Relaxed structures: SrMnF6

In SrMnF6, every Sr atom was replaced by Ca or Pb. Each began in the structure of SrMnF6, and the atoms and the lattice relaxed within its symmetry.

SrMnF6 (R-3m), spin-polarized, relaxed in N12 (VASP):
{"group": "R-3m", "cell": {"a": 7.103, "c": 6.761}, "sites": [["F", "18h", 0.1005, 0.5502, 0.3277], ["Mn", "3b", 0, 0, 0.5], ["Sr", "3a", 0, 0, 0]]}

CaMnF6 (R-3m), spin-polarized, unstable to distortion according to a learned potential, relaxed in PBEsol (our DFT code):
{"group": "R-3m", "cell": {"a": 6.972, "c": 6.545}, "sites": [["Ca", "3a", 0, 0, 0], ["F", "18h", 0.097, 0.5485, 0.3347], ["Mn", "3b", 0, 0, 0.5]]}

CaMnF6 (R-3m), spin-polarized, unstable to distortion according to a learned potential, relaxed in r2SCAN (our DFT code):
{"group": "R-3m", "cell": {"a": 6.946, "c": 6.584}, "sites": [["Ca", "3a", 0, 0, 0], ["F", "18h", 0.096, 0.548, 0.3333], ["Mn", "3b", 0, 0, 0.5]]}

CaMnF6 (R-3m), spin-polarized, unstable to distortion according to a learned potential, relaxed in N12 (VASP):
{"group": "R-3m", "cell": {"a": 6.932, "c": 6.574}, "sites": [["Ca", "3a", 0, 0, 0], ["F", "18h", 0.0964, 0.5482, 0.3332], ["Mn", "3b", 0, 0, 0.5]]}

CaMnF6 (R-3m), spin-polarized, unstable to distortion according to a learned potential, relaxed in r2SCAN+rVV10 (our DFT code):
{"group": "R-3m", "cell": {"a": 6.896, "c": 6.562}, "sites": [["Ca", "3a", 0, 0, 0], ["F", "18h", 0.0946, 0.5473, 0.3336], ["Mn", "3b", 0, 0, 0.5]]}

PbMnF6 (R-3m), spin-polarized, unstable to distortion according to a learned potential, relaxed in PBEsol (our DFT code):
{"group": "R-3m", "cell": {"a": 7.181, "c": 6.792}, "sites": [["F", "18h", 0.1016, 0.5508, 0.3273], ["Mn", "3b", 0, 0, 0.5], ["Pb", "3a", 0, 0, 0]]}

PbMnF6 (R-3m), spin-polarized, unstable to distortion according to a learned potential, relaxed in r2SCAN (our DFT code):
{"group": "R-3m", "cell": {"a": 7.17, "c": 6.842}, "sites": [["F", "18h", 0.101, 0.5505, 0.3257], ["Mn", "3b", 0, 0, 0.5], ["Pb", "3a", 0, 0, 0]]}

PbMnF6 (R-3m), spin-polarized, unstable to distortion according to a learned potential, relaxed in N12 (VASP):
{"group": "R-3m", "cell": {"a": 7.16, "c": 6.822}, "sites": [["F", "18h", 0.1017, 0.5509, 0.3261], ["Mn", "3b", 0, 0, 0.5], ["Pb", "3a", 0, 0, 0]]}

PbMnF6 (R-3m), spin-polarized, unstable to distortion according to a learned potential, relaxed in r2SCAN+rVV10 (our DFT code):
{"group": "R-3m", "cell": {"a": 7.118, "c": 6.807}, "sites": [["F", "18h", 0.0996, 0.5498, 0.3263], ["Mn", "3b", 0, 0, 0.5], ["Pb", "3a", 0, 0, 0]]}

CaMnF6 (R-3m), held on the lattice of SrMnF6, spin-polarized, relaxed in HSE06 (our DFT code):
{"group": "R-3m", "cell": {"a": 7.181, "c": 6.814}, "sites": [["Ca", "3a", 0, 0, 0], ["F", "18h", 0.1035, 0.5517, 0.3286], ["Mn", "3b", 0, 0, 0.5]]}

CaMnF6 (R-3m), held on the lattice of SrMnF6, spin-polarized, relaxed in PBEsol (our DFT code):
{"group": "R-3m", "cell": {"a": 7.122, "c": 6.731}, "sites": [["Ca", "3a", 0, 0, 0], ["F", "18h", 0.101, 0.5505, 0.3316], ["Mn", "3b", 0, 0, 0.5]]}

CaMnF6 (R-3m), held on the lattice of SrMnF6, spin-polarized, relaxed in r2SCAN (our DFT code):
{"group": "R-3m", "cell": {"a": 7.113, "c": 6.769}, "sites": [["Ca", "3a", 0, 0, 0], ["F", "18h", 0.1002, 0.5501, 0.3302], ["Mn", "3b", 0, 0, 0.5]]}

CaMnF6 (R-3m), held on the lattice of SrMnF6, spin-polarized, relaxed in N12 (VASP):
{"group": "R-3m", "cell": {"a": 7.102, "c": 6.761}, "sites": [["Ca", "3a", 0, 0, 0], ["F", "18h", 0.1009, 0.5504, 0.33], ["Mn", "3b", 0, 0, 0.5]]}

CaMnF6 (R-3m), held on the lattice of SrMnF6, spin-polarized, relaxed in r2SCAN+rVV10 (our DFT code):
{"group": "R-3m", "cell": {"a": 7.064, "c": 6.734}, "sites": [["Ca", "3a", 0, 0, 0], ["F", "18h", 0.0988, 0.5494, 0.3308], ["Mn", "3b", 0, 0, 0.5]]}
